Relaxed crystal structures

K3Cd2IrO6 (C2/m), relaxed in r2SCAN:
{"group": "C2/m", "cell": {"a": 5.813, "b": 10.052, "c": 6.228, "beta": 108.19}, "sites": [["K", "2a", 0, 0, 0], ["K", "4g", 0, 0.3265, 0], ["Cd", "4h", 0, 0.1661, 0.5], ["Ir", "2d", 0, 0.5, 0.5], ["O", "4i", 0.2758, 0, 0.686], ["O", "8j", 0.2058, 0.3558, 0.6834]]}

Ni2MnIrO6 (R3), relaxed in r2SCAN:
{"group": "R3", "cell": {"a": 4.988, "c": 13.604}, "sites": [["Ni", "3a", 0, 0, 0.35], ["Ni", "3a", 0, 0, 0.6396], ["Mn", "3a", 0, 0, 0.1516], ["Ir", "3a", 0, 0, 0.8404], ["O", "9b", 0.2974, -0.0006, 0.2436], ["O", "9b", 0.6746, 0.9822, 0.7488]]}
